Relaxed structures from a DFT study of H at the coincidence interface of Rh(111) with β-Si3N4(0001)

They can include metastable forms and reference structures, such as a clean host or a free molecule. Learned potentials proposed many of the starting structures, and made any amorphous part.

A periodic cell (HN96Rh125Si72), relaxed in r2SCAN with the first 67 atoms held:
294
Lattice="13.4368 0 0 -6.7184 11.6366 0 0 0 22.7301" pbc="T T T"
Rh 10.272 2.327 1.402
Rh 6.217 4.758 1.366
Rh -0.51 6.887 1.366
Rh 3.595 9.337 1.402
Rh -5.709 11.634 1.366
Rh -0.433 11.614 1.402
Rh -0.466 2.345 1.535
Rh 4.921 2.306 1.535
Rh 8.904 4.659 1.485
Rh 2.261 6.991 1.535
Rh -1.768 9.264 1.485
Rh 6.298 9.356 1.485
Rh 11.728 0.051 1.618
Rh 7.529 2.377 1.618
Rh 0.896 9.215 1.618
Rh 3.647 0.031 1.661
Rh 8.957 0.002 1.681
Rh 2.267 2.318 1.717
Rh -1.8 4.586 1.661
Rh 0.871 4.637 1.717
Rh 3.578 4.687 1.717
Rh -3.114 6.835 1.651
Rh 4.869 7.025 1.661
Rh 7.474 7.039 1.651
Rh -4.362 9.404 1.651
N 11.208 1.064 20.898
N 2.041 1.397 20.892
N 6.912 1.42 20.898
N 4.489 4.951 20.892
N 0.186 5.294 20.892
N 8.804 5.269 20.897
N -2.246 8.872 20.897
N 6.876 9.138 20.897
N 2.033 9.158 20.898
Si 5.164 1.6 20.961
Si -1.199 2.488 20.961
Si 9.484 3.67 20.998
Si -1.53 5.523 21.014
Si 5.545 6.323 21.014
Si 2.751 7.554 20.961
Si 5.152 9.348 20.998
Si -1.201 10.26 20.998
Si -4.018 11.432 21.014
N -2.229 3.908 21.07
N 4.496 7.736 21.07
N -2.269 11.634 21.07
N 2.239 3.881 22.198
N 8.957 0.002 22.286
Si 10.708 0.246 22.33
Si 7.87 1.396 22.33
Si 1.521 2.25 22.301
N -0.155 2.424 22.279
N 4.697 2.535 22.279
Si 4.01 4.075 22.301
Si 1.185 5.318 22.301
N 2.175 6.682 22.279
N -4.48 7.76 22.282
Si 1.574 10 22.33
N 9.006 2.753 22.417
Si 8.342 6.039 22.371
N 6.59 6.101 22.415
N -1.86 6.539 22.415
Si -2.683 8.087 22.371
Si 7.775 9.152 22.371
N 4.597 10.22 22.417
N -0.169 10.305 22.417
N -4.733 10.638 22.415
Rh 6.286 1.534 3.689
Rh 11.619 1.555 3.685
Rh 8.928 6.187 3.749
Rh -3.102 8.52 3.748
Rh 2.251 8.558 3.69
Rh 7.611 8.572 3.748
Rh 0.883 1.533 3.759
Rh 3.631 1.555 3.821
Rh 8.955 1.566 3.792
Rh -0.469 3.841 3.826
Rh 4.95 3.88 3.762
Rh 7.604 3.89 3.805
Rh 10.298 3.861 3.802
Rh -1.78 6.194 3.791
Rh 0.883 6.227 3.76
Rh 3.559 6.245 3.822
Rh 6.253 6.202 3.79
Rh -0.451 8.521 3.805
Rh 4.911 8.55 3.79
Rh -4.471 10.879 3.79
Rh -1.771 10.869 3.8
Rh 0.884 10.855 3.793
Rh 3.594 10.86 3.796
Rh 6.286 10.865 3.802
Rh 2.241 3.875 3.871
Rh 2.228 0.793 5.945
Rh 7.622 0.793 5.949
Rh 10.31 0.768 5.948
Rh -4.479 7.761 5.881
Rh 2.222 10.083 5.95
Rh 4.956 0.791 5.982
Rh 12.98 0.787 5.962
Rh 0.877 3.109 6.01
Rh 3.595 3.085 6.009
Rh 6.277 3.091 5.981
Rh 8.966 3.117 5.988
Rh 11.643 3.08 5.988
Rh -0.428 5.441 5.951
Rh 2.254 5.45 6.006
Rh 4.924 5.414 5.952
Rh 7.605 5.43 5.964
Rh 10.295 5.436 5.963
Rh -1.785 7.754 5.965
Rh 0.905 7.768 5.978
Rh 3.563 7.773 5.979
Rh 6.275 7.766 5.955
Rh -5.816 10.096 5.963
Rh -3.13 10.082 5.962
Rh -0.459 10.088 5.986
Rh 4.934 10.077 5.973
Rh 0.881 0.015 8.121
Rh 3.557 0.032 8.092
Rh 6.273 0.044 8.148
Rh 8.957 0.003 8.123
Rh 10.336 2.313 8.15
Rh 6.274 4.633 8.134
Rh -1.751 4.671 8.097
Rh -3.176 7.006 8.132
Rh -0.431 6.999 8.132
Rh 4.92 6.953 8.093
Rh 7.652 7.012 8.125
Rh -4.476 9.268 8.133
Rh 3.56 9.297 8.129
Rh 4.955 11.606 8.143
Rh 2.232 2.326 8.162
Rh 7.651 2.373 8.189
Rh 3.593 4.647 8.154
Rh 0.902 4.669 8.158
Rh 8.992 4.675 8.177
Rh -1.824 9.334 8.177
Rh 0.841 9.319 8.18
Rh 6.267 9.276 8.168
Rh -0.424 2.328 8.267
Rh 4.925 2.346 8.274
Rh 2.23 6.973 8.265
Rh 6.338 6.208 10.179
Rh -1.824 6.269 10.183
Rh -4.516 10.809 10.181
Rh 9.007 1.553 10.322
Rh 10.472 3.846 10.292
Rh 2.243 3.872 10.29
Rh 4.812 8.415 10.295
Rh 3.573 10.832 10.261
Rh 0.874 10.889 10.312
Rh -1.844 11.021 10.292
Rh 11.639 1.411 10.356
Rh 6.407 1.616 10.365
Rh -0.516 8.577 10.439
Rh 2.094 8.555 10.361
Rh 6.251 10.801 10.378
Rh 0.935 1.466 10.511
Rh 3.553 1.704 10.514
Rh -0.296 3.82 10.51
Rh 4.987 3.945 10.509
Rh 7.687 3.914 10.454
Rh 3.473 6.092 10.504
Rh 0.805 6.198 10.505
Rh 8.989 6.211 10.457
Rh 7.603 8.512 10.468
Rh -3.155 8.563 10.474
H 2.954 9.792 12.163
N 2.082 1.362 12.284
Si 9.31 3.692 12.324
N 4.498 5.005 12.28
N 0.14 5.263 12.274
N 8.637 5.278 12.288
Si -1.582 5.553 12.312
Si 5.61 6.353 12.31
Si 2.859 7.466 12.338
N -2.183 8.721 12.301
N 7.019 9.206 12.316
Si 5.342 9.494 12.311
Si -1.138 10.088 12.321
Si -4.021 11.363 12.318
N 11.227 1.215 12.391
N 6.775 1.354 12.396
Si 5.085 1.555 12.366
Si -1.192 2.578 12.365
N 11.077 3.947 12.381
N 4.612 7.844 12.379
N -2.237 11.496 12.385
N 2.231 9.127 12.468
N 2.242 3.886 13.585
N 2.244 11.632 13.638
Si 10.715 0.248 13.679
Si 7.878 1.394 13.679
Si 1.561 2.281 13.676
Si 3.97 4.091 13.672
Si 1.187 5.271 13.67
Si 8.236 6.16 13.716
N 2.222 6.694 13.75
N -4.462 7.74 13.693
Si -2.732 7.917 13.722
Si 7.968 9.159 13.736
N 4.755 10.294 13.735
N -0.172 2.508 13.769
N 4.637 2.475 13.769
N 8.879 2.83 13.755
N -2.024 6.345 13.785
N 6.518 6.344 13.784
Si 1.538 10.042 13.783
N -0.186 10.132 13.768
N -4.475 10.573 13.792
N 4.48 4.915 15.148
N 0.227 5.31 15.149
N 4.469 7.771 15.146
N 4.489 0.001 15.161
N 11.202 1.042 15.172
N 2.009 1.42 15.151
N 6.936 1.416 15.171
Si 5.194 1.615 15.185
Si -1.196 2.455 15.185
Si 9.437 3.684 15.178
N 11.193 3.867 15.157
N 8.723 5.29 15.167
Si -1.526 5.474 15.196
Si 5.507 6.345 15.191
Si 2.722 7.571 15.187
N -2.231 8.782 15.174
N 2.011 9.176 15.211
N 6.948 9.184 15.172
Si 5.201 9.381 15.17
Si -1.207 10.203 15.194
Si -3.981 11.455 15.197
N 8.957 0 16.602
Si 10.705 0.191 16.602
Si 7.918 1.419 16.604
Si 1.531 2.269 16.596
N -0.219 2.444 16.622
N 4.715 2.47 16.621
N 8.943 2.849 16.627
N 2.24 3.879 16.579
Si 3.988 4.072 16.594
Si 1.199 5.296 16.595
Si 8.246 6.147 16.609
N -2.004 6.339 16.635
N 6.491 6.324 16.632
N 2.226 6.726 16.619
N 8.957 7.756 16.614
Si -2.733 7.943 16.615
Si 7.92 9.177 16.616
Si 1.526 10.034 16.636
N -0.226 10.201 16.636
N 4.716 10.224 16.619
N -4.49 10.61 16.637
N 11.213 1.026 18.046
N 2.001 1.41 18.041
N 6.941 1.441 18.048
N 4.496 4.91 18.04
N 0.219 5.321 18.04
N 4.475 0.001 18.09
Si 5.187 1.611 18.063
Si -1.201 2.461 18.063
Si 9.45 3.688 18.075
N -2.24 3.881 18.087
N 8.72 5.288 18.051
Si -1.533 5.492 18.088
Si 5.522 6.339 18.085
Si 2.732 7.565 18.065
N 4.48 7.758 18.083
N -2.225 8.789 18.054
N 2 9.169 18.063
N 6.936 9.197 18.054
Si 5.185 9.367 18.073
Si -1.206 10.222 18.083
Si -3.993 11.444 18.089
N 8.957 0.002 19.51
Si 10.706 0.184 19.483
Si 7.924 1.426 19.483
Si 1.524 2.269 19.477
N -0.226 2.453 19.494
N 4.708 2.461 19.494
N 8.962 2.844 19.524
N 2.239 3.88 19.489
Si 3.992 4.067 19.477
Si 1.201 5.303 19.477
Si 8.257 6.145 19.494
N 6.507 6.319 19.532
N -2.008 6.357 19.533
N 2.236 6.726 19.495
N 8.956 7.758 19.516
Si -2.734 7.959 19.496
Si 7.909 9.171 19.496
Si 1.522 10.034 19.491
N -0.226 10.222 19.527
N 4.697 10.212 19.522
N -4.503 10.6 19.534

A periodic cell (HN96Rh125Si72), relaxed in r2SCAN with the first 67 atoms held:
294
Lattice="13.4368 0 0 -6.7184 11.6366 0 0 0 22.7301" pbc="T T T"
Rh 10.272 2.327 1.402
Rh 6.217 4.758 1.366
Rh -0.51 6.887 1.366
Rh 3.595 9.337 1.402
Rh -5.709 11.634 1.366
Rh -0.433 11.614 1.402
Rh -0.466 2.345 1.535
Rh 4.921 2.306 1.535
Rh 8.904 4.659 1.485
Rh 2.261 6.991 1.535
Rh -1.768 9.264 1.485
Rh 6.298 9.356 1.485
Rh 11.728 0.051 1.618
Rh 7.529 2.377 1.618
Rh 0.896 9.215 1.618
Rh 3.647 0.031 1.661
Rh 8.957 0.002 1.681
Rh 2.267 2.318 1.717
Rh -1.8 4.586 1.661
Rh 0.871 4.637 1.717
Rh 3.578 4.687 1.717
Rh -3.114 6.835 1.651
Rh 4.869 7.025 1.661
Rh 7.474 7.039 1.651
Rh -4.362 9.404 1.651
N 11.208 1.064 20.898
N 2.041 1.397 20.892
N 6.912 1.42 20.898
N 4.489 4.951 20.892
N 0.186 5.294 20.892
N 8.804 5.269 20.897
N -2.246 8.872 20.897
N 6.876 9.138 20.897
N 2.033 9.158 20.898
Si 5.164 1.6 20.961
Si -1.199 2.488 20.961
Si 9.484 3.67 20.998
Si -1.53 5.523 21.014
Si 5.545 6.323 21.014
Si 2.751 7.554 20.961
Si 5.152 9.348 20.998
Si -1.201 10.26 20.998
Si -4.018 11.432 21.014
N -2.229 3.908 21.07
N 4.496 7.736 21.07
N -2.269 11.634 21.07
N 2.239 3.881 22.198
N 8.957 0.002 22.286
Si 10.708 0.246 22.33
Si 7.87 1.396 22.33
Si 1.521 2.25 22.301
N -0.155 2.424 22.279
N 4.697 2.535 22.279
Si 4.01 4.075 22.301
Si 1.185 5.318 22.301
N 2.175 6.682 22.279
N -4.48 7.76 22.282
Si 1.574 10 22.33
N 9.006 2.753 22.417
Si 8.342 6.039 22.371
N 6.59 6.101 22.415
N -1.86 6.539 22.415
Si -2.683 8.087 22.371
Si 7.775 9.152 22.371
N 4.597 10.22 22.417
N -0.169 10.305 22.417
N -4.733 10.638 22.415
Rh 6.284 1.533 3.691
Rh 11.618 1.552 3.689
Rh 8.926 6.185 3.75
Rh -3.103 8.52 3.749
Rh 2.25 8.557 3.692
Rh 7.608 8.572 3.75
Rh 0.882 1.533 3.762
Rh 3.628 1.554 3.823
Rh 8.954 1.564 3.794
Rh -0.47 3.839 3.827
Rh 4.948 3.88 3.764
Rh 7.601 3.89 3.803
Rh 10.297 3.859 3.802
Rh -1.782 6.192 3.791
Rh 0.882 6.226 3.761
Rh 3.559 6.246 3.825
Rh 6.252 6.203 3.793
Rh -0.451 8.519 3.804
Rh 4.91 8.55 3.795
Rh -4.473 10.878 3.791
Rh -1.773 10.868 3.801
Rh 0.884 10.854 3.795
Rh 3.594 10.859 3.799
Rh 6.284 10.866 3.805
Rh 2.239 3.877 3.875
Rh 2.223 0.79 5.949
Rh -4.481 7.759 5.883
Rh 4.952 0.787 5.984
Rh 7.62 0.79 5.953
Rh 10.307 0.765 5.955
Rh 12.972 0.781 5.974
Rh 0.873 3.105 6.012
Rh 3.591 3.083 6.013
Rh 6.275 3.088 5.979
Rh 8.964 3.11 5.983
Rh 11.639 3.077 5.989
Rh -0.43 5.438 5.951
Rh 2.251 5.448 6.009
Rh 4.922 5.411 5.952
Rh 7.603 5.428 5.965
Rh 10.293 5.433 5.964
Rh -1.787 7.752 5.965
Rh 0.903 7.769 5.977
Rh 3.564 7.775 5.986
Rh 6.274 7.765 5.961
Rh -5.82 10.095 5.968
Rh -3.133 10.08 5.964
Rh -0.457 10.088 5.981
Rh 2.221 10.082 5.955
Rh 4.927 10.078 5.982
Rh 0.872 0.012 8.128
Rh 3.553 0.028 8.094
Rh 8.957 0.001 8.133
Rh 6.271 4.628 8.132
Rh -1.753 4.666 8.098
Rh 4.918 6.945 8.095
Rh -3.175 7.003 8.134
Rh -0.43 6.996 8.129
Rh 7.649 7.007 8.129
Rh -4.479 9.266 8.134
Rh 6.272 0.042 8.154
Rh 2.227 2.324 8.166
Rh 10.335 2.307 8.156
Rh 7.649 2.367 8.188
Rh 3.589 4.646 8.16
Rh 0.9 4.667 8.161
Rh 8.991 4.666 8.167
Rh -1.819 9.334 8.167
Rh 0.841 9.318 8.185
Rh 3.546 9.289 8.154
Rh 6.259 9.274 8.167
Rh 4.941 11.588 8.183
Rh -0.43 2.324 8.269
Rh 4.92 2.342 8.271
Rh 2.228 6.968 8.268
Rh 6.329 6.193 10.182
Rh -1.811 6.264 10.184
Rh -4.521 10.818 10.182
Rh 9.003 1.554 10.326
Rh 10.466 3.845 10.297
Rh 2.241 3.875 10.294
Rh 4.816 8.408 10.297
Rh 3.564 10.816 10.327
Rh 0.869 10.896 10.325
Rh -1.844 11.015 10.295
Rh 11.634 1.411 10.36
Rh 6.399 1.614 10.363
Rh 7.677 3.904 10.435
Rh -0.5 8.573 10.421
Rh 2.121 8.608 10.359
Rh 6.257 10.795 10.414
Rh 0.928 1.472 10.514
Rh 3.545 1.698 10.514
Rh -0.299 3.834 10.512
Rh 4.979 3.941 10.511
Rh 3.472 6.096 10.516
Rh 0.813 6.213 10.509
Rh 8.996 6.156 10.461
Rh 7.547 8.524 10.474
Rh -3.112 8.594 10.472
H 8.957 7.756 11.258
N 2.078 1.363 12.281
Si 9.31 3.686 12.332
N 4.492 4.995 12.277
N 0.143 5.27 12.279
N 8.636 5.266 12.307
Si -1.581 5.554 12.318
Si 5.6 6.346 12.317
N -2.172 8.726 12.314
N 6.962 9.267 12.315
Si 5.26 9.485 12.331
Si -1.135 10.094 12.331
Si -4.023 11.365 12.319
N 11.24 1.207 12.389
N 6.769 1.37 12.39
Si 5.079 1.56 12.368
Si -1.187 2.575 12.367
N 11.08 3.944 12.383
Si 2.824 7.496 12.367
N 4.594 7.823 12.383
N 2.144 9.055 12.388
N -2.241 11.5 12.383
N 2.238 3.877 13.587
N 2.239 11.635 13.613
Si 10.697 0.243 13.676
Si 7.875 1.383 13.677
Si 1.559 2.276 13.679
Si 3.964 4.09 13.677
Si 1.191 5.265 13.678
Si 8.233 6.161 13.724
N 8.957 7.753 13.688
Si -2.741 7.926 13.728
Si 7.94 9.175 13.729
Si 1.58 10.006 13.676
N -0.173 2.507 13.771
N 4.631 2.474 13.771
N 8.879 2.823 13.758
N -2.037 6.346 13.787
N 6.514 6.343 13.786
N 2.256 6.651 13.771
N -0.169 10.154 13.756
N 4.726 10.291 13.756
N -4.481 10.575 13.788
N 11.198 1.042 15.168
N 2.008 1.416 15.152
N 6.933 1.418 15.169
Si 5.192 1.613 15.186
Si -1.2 2.452 15.186
Si 9.434 3.681 15.18
N 11.19 3.867 15.156
N 4.484 4.91 15.151
N 0.222 5.308 15.152
N 8.723 5.291 15.171
Si -1.531 5.475 15.197
Si 5.506 6.343 15.196
Si 2.723 7.568 15.185
N 4.472 7.767 15.155
N -2.229 8.786 15.173
N 2.022 9.174 15.168
N 6.939 9.19 15.174
Si 5.19 9.381 15.179
Si -1.19 10.207 15.179
Si -3.979 11.451 15.197
N -2.229 11.635 15.156
N 8.957 -0.001 16.591
Si 10.703 0.193 16.599
Si 7.917 1.415 16.599
Si 1.53 2.268 16.595
N -0.221 2.442 16.622
N 4.713 2.467 16.622
N 8.941 2.848 16.628
N 2.238 3.878 16.58
Si 3.987 4.07 16.595
Si 1.198 5.298 16.595
Si 8.247 6.147 16.612
N -2.006 6.34 16.636
N 6.493 6.323 16.635
N 2.224 6.727 16.622
N 8.957 7.757 16.612
Si -2.731 7.947 16.614
Si 7.918 9.177 16.614
Si 1.533 10.028 16.599
N -0.22 10.198 16.627
N 4.713 10.226 16.627
N -4.49 10.608 16.637
N 11.211 1.027 18.046
N 2.001 1.409 18.041
N 6.941 1.439 18.047
N 4.497 4.909 18.041
N 0.218 5.32 18.041
N 2.001 9.172 18.046
N 4.477 -0.001 18.087
Si 5.188 1.609 18.063
Si -1.202 2.46 18.062
Si 9.449 3.686 18.075
N -2.241 3.881 18.088
N 8.721 5.288 18.053
Si -1.534 5.492 18.088
Si 5.522 6.34 18.087
Si 2.73 7.568 18.062
N 4.48 7.758 18.087
N -2.223 8.789 18.054
N 6.936 9.197 18.054
Si 5.184 9.367 18.075
Si -1.2 10.22 18.075
Si -3.991 11.442 18.088
N 8.957 0.001 19.509
Si 10.706 0.184 19.481
Si 7.925 1.424 19.481
Si 1.523 2.269 19.476
N -0.226 2.452 19.494
N 4.707 2.46 19.494
N 8.961 2.843 19.525
N 2.239 3.88 19.491
Si 3.992 4.066 19.476
Si 1.201 5.305 19.477
Si 8.257 6.146 19.494
N 6.508 6.319 19.533
N -2.008 6.358 19.534
N 2.234 6.728 19.495
N -4.48 7.759 19.516
Si -2.733 7.959 19.495
Si 7.91 9.171 19.495
Si 1.523 10.032 19.48
N -0.225 10.22 19.525
N 4.697 10.213 19.525
N -4.502 10.6 19.534

A periodic cell (HN96Rh125Si72), relaxed in r2SCAN with the first 67 atoms held:
294
Lattice="13.4368 0 0 -6.7184 11.6366 0 0 0 22.7301" pbc="T T T"
Rh 10.272 2.327 1.402
Rh 6.217 4.758 1.366
Rh -0.51 6.887 1.366
Rh 3.595 9.337 1.402
Rh -5.709 11.634 1.366
Rh -0.433 11.614 1.402
Rh -0.466 2.345 1.535
Rh 4.921 2.306 1.535
Rh 8.904 4.659 1.485
Rh 2.261 6.991 1.535
Rh -1.768 9.264 1.485
Rh 6.298 9.356 1.485
Rh 11.728 0.051 1.618
Rh 7.529 2.377 1.618
Rh 0.896 9.215 1.618
Rh 3.647 0.031 1.661
Rh 8.957 0.002 1.681
Rh 2.267 2.318 1.717
Rh -1.8 4.586 1.661
Rh 0.871 4.637 1.717
Rh 3.578 4.687 1.717
Rh -3.114 6.835 1.651
Rh 4.869 7.025 1.661
Rh 7.474 7.039 1.651
Rh -4.362 9.404 1.651
N 11.208 1.064 20.898
N 2.041 1.397 20.892
N 6.912 1.42 20.898
N 4.489 4.951 20.892
N 0.186 5.294 20.892
N 8.804 5.269 20.897
N -2.246 8.872 20.897
N 6.876 9.138 20.897
N 2.033 9.158 20.898
Si 5.164 1.6 20.961
Si -1.199 2.488 20.961
Si 9.484 3.67 20.998
Si -1.53 5.523 21.014
Si 5.545 6.323 21.014
Si 2.751 7.554 20.961
Si 5.152 9.348 20.998
Si -1.201 10.26 20.998
Si -4.018 11.432 21.014
N -2.229 3.908 21.07
N 4.496 7.736 21.07
N -2.269 11.634 21.07
N 2.239 3.881 22.198
N 8.957 0.002 22.286
Si 10.708 0.246 22.33
Si 7.87 1.396 22.33
Si 1.521 2.25 22.301
N -0.155 2.424 22.279
N 4.697 2.535 22.279
Si 4.01 4.075 22.301
Si 1.185 5.318 22.301
N 2.175 6.682 22.279
N -4.48 7.76 22.282
Si 1.574 10 22.33
N 9.006 2.753 22.417
Si 8.342 6.039 22.371
N 6.59 6.101 22.415
N -1.86 6.539 22.415
Si -2.683 8.087 22.371
Si 7.775 9.152 22.371
N 4.597 10.22 22.417
N -0.169 10.305 22.417
N -4.733 10.638 22.415
Rh 6.284 1.534 3.69
Rh 11.618 1.553 3.687
Rh 8.927 6.187 3.749
Rh -3.103 8.52 3.749
Rh 2.25 8.557 3.691
Rh 7.608 8.572 3.749
Rh 0.881 1.532 3.763
Rh 3.629 1.554 3.823
Rh 8.955 1.563 3.797
Rh -0.471 3.838 3.827
Rh 4.949 3.88 3.765
Rh 7.603 3.89 3.804
Rh 10.296 3.86 3.801
Rh -1.782 6.193 3.791
Rh 0.882 6.227 3.761
Rh 3.558 6.248 3.825
Rh 6.252 6.204 3.793
Rh -0.452 8.521 3.805
Rh 4.91 8.551 3.795
Rh -4.474 10.879 3.792
Rh -1.773 10.868 3.801
Rh 0.885 10.855 3.798
Rh 3.592 10.859 3.802
Rh 6.283 10.865 3.806
Rh 2.239 3.877 3.875
Rh 2.223 0.79 5.949
Rh -4.481 7.759 5.881
Rh 4.95 0.789 5.98
Rh 7.619 0.791 5.955
Rh 10.309 0.766 5.957
Rh 12.974 0.782 5.974
Rh 0.874 3.106 6.014
Rh 3.591 3.084 6.014
Rh 6.273 3.091 5.979
Rh 8.965 3.116 5.988
Rh 11.642 3.078 5.986
Rh -0.43 5.439 5.951
Rh 2.251 5.448 6.01
Rh 4.922 5.412 5.952
Rh 7.603 5.428 5.964
Rh 10.294 5.433 5.963
Rh -1.786 7.752 5.965
Rh 0.903 7.767 5.976
Rh 3.563 7.773 5.984
Rh 6.274 7.765 5.96
Rh -5.821 10.095 5.969
Rh -3.134 10.08 5.963
Rh -0.462 10.087 5.988
Rh 2.221 10.082 5.957
Rh 4.931 10.075 5.989
Rh 0.873 0.01 8.133
Rh 3.554 0.029 8.094
Rh 6.269 0.046 8.147
Rh 8.958 0.003 8.135
Rh 10.34 2.309 8.149
Rh 6.273 4.63 8.136
Rh -1.753 4.668 8.098
Rh 4.918 6.946 8.096
Rh -3.177 7.005 8.132
Rh -0.431 6.997 8.134
Rh 7.651 7.007 8.127
Rh -4.479 9.265 8.133
Rh 3.544 9.286 8.147
Rh 2.227 2.324 8.166
Rh 7.643 2.371 8.182
Rh 3.59 4.646 8.161
Rh 0.9 4.667 8.162
Rh 8.991 4.671 8.178
Rh -1.824 9.332 8.177
Rh 0.842 9.313 8.182
Rh 6.265 9.272 8.178
Rh 4.947 11.592 8.181
Rh -0.428 2.324 8.272
Rh 4.921 2.345 8.273
Rh 2.227 6.967 8.27
Rh 6.337 6.205 10.181
Rh -1.825 6.267 10.183
Rh -4.514 10.806 10.179
Rh 9.006 1.601 10.332
Rh 10.477 3.846 10.294
Rh 2.242 3.877 10.295
Rh 4.812 8.402 10.294
Rh 3.601 10.793 10.333
Rh 0.831 10.878 10.33
Rh -1.849 11.023 10.293
Rh 11.641 1.409 10.366
Rh 6.398 1.622 10.369
Rh -0.513 8.571 10.431
Rh 2.115 8.604 10.366
Rh 6.271 10.787 10.432
Rh 0.934 1.467 10.514
Rh 3.549 1.705 10.515
Rh -0.295 3.828 10.516
Rh 4.981 3.948 10.512
Rh 7.679 3.92 10.451
Rh 3.467 6.097 10.52
Rh 0.806 6.211 10.508
Rh 8.988 6.212 10.46
Rh 7.596 8.503 10.475
Rh -3.154 8.56 10.474
H 8.957 0.001 11.152
N 2.079 1.361 12.281
Si 9.311 3.683 12.327
N 4.492 4.996 12.277
N 0.141 5.27 12.278
N 8.635 5.269 12.283
Si -1.583 5.554 12.315
Si 5.601 6.347 12.313
N -2.175 8.725 12.293
N 6.965 9.268 12.292
Si 5.255 9.486 12.327
Si -1.132 10.096 12.327
Si -4.022 11.363 12.316
N 11.265 1.205 12.4
N 6.758 1.391 12.401
Si 5.072 1.562 12.374
Si -1.181 2.58 12.374
N 11.08 3.944 12.382
Si 2.825 7.488 12.374
N 4.594 7.823 12.382
N 2.131 9.035 12.4
N -2.241 11.5 12.382
N 2.238 3.877 13.584
N 2.239 11.635 13.634
Si 10.701 0.244 13.68
Si 7.873 1.385 13.681
Si 1.562 2.276 13.68
Si 3.962 4.092 13.678
Si 1.189 5.263 13.679
Si 8.233 6.162 13.709
N 8.956 7.753 13.664
Si -2.742 7.925 13.714
Si 7.94 9.175 13.714
Si 1.579 10.002 13.68
N -0.167 2.516 13.778
N 4.62 2.475 13.777
N 8.879 2.825 13.757
N -2.037 6.348 13.783
N 6.515 6.343 13.782
N 2.261 6.641 13.777
N -0.171 10.152 13.756
N 4.728 10.29 13.756
N -4.482 10.574 13.784
N 11.201 1.043 15.172
N 2.008 1.414 15.153
N 6.931 1.42 15.172
Si 5.189 1.613 15.188
Si -1.198 2.454 15.188
Si 9.434 3.683 15.177
N 11.191 3.869 15.156
N 4.486 4.909 15.151
N 0.221 5.309 15.152
N 8.724 5.294 15.161
Si -1.531 5.476 15.195
Si 5.507 6.343 15.193
Si 2.724 7.565 15.188
N 4.473 7.766 15.155
N -2.233 8.786 15.164
N 2.021 9.17 15.172
N 6.941 9.188 15.164
Si 5.191 9.38 15.178
Si -1.192 10.206 15.177
Si -3.98 11.45 15.195
N -2.23 11.635 15.155
N 8.957 -0.001 16.595
Si 10.703 0.192 16.6
Si 7.917 1.415 16.601
Si 1.53 2.267 16.596
N -0.22 2.443 16.624
N 4.711 2.467 16.624
N 8.94 2.849 16.627
N 2.238 3.878 16.578
Si 3.988 4.07 16.595
Si 1.197 5.297 16.596
Si 8.247 6.147 16.605
N -2.006 6.341 16.634
N 6.494 6.322 16.633
N 2.225 6.726 16.625
N 8.957 7.757 16.604
Si -2.732 7.947 16.608
Si 7.918 9.176 16.608
Si 1.532 10.027 16.6
N -0.222 10.197 16.626
N 4.715 10.226 16.626
N -4.491 10.607 16.635
N 11.211 1.027 18.047
N 2.001 1.408 18.041
N 6.941 1.439 18.047
N 4.497 4.909 18.041
N 0.217 5.321 18.041
N 8.722 5.289 18.049
N -2.224 8.789 18.05
N 2 9.171 18.047
Si 5.187 1.609 18.064
Si -1.202 2.461 18.064
Si 9.449 3.687 18.074
N -2.241 3.881 18.087
Si -1.534 5.493 18.087
Si 5.523 6.339 18.086
Si 2.731 7.568 18.063
N 4.48 7.757 18.087
N 6.936 9.196 18.05
Si 5.185 9.367 18.074
Si -1.201 10.22 18.074
Si -3.991 11.442 18.086
N -2.242 11.635 18.087
N 8.957 0.001 19.51
Si 10.706 0.184 19.481
Si 7.925 1.424 19.481
Si 1.523 2.269 19.476
N -0.226 2.453 19.495
N 4.707 2.459 19.495
N 8.961 2.844 19.525
N 2.238 3.88 19.49
Si 3.992 4.066 19.476
Si 1.201 5.305 19.476
Si 8.257 6.145 19.492
N 6.508 6.319 19.533
N -2.008 6.358 19.533
N 2.235 6.728 19.495
N -4.48 7.759 19.514
Si -2.733 7.96 19.493
Si 7.909 9.171 19.493
Si 1.523 10.032 19.481
N -0.225 10.22 19.524
N 4.698 10.212 19.524
N -4.503 10.6 19.534
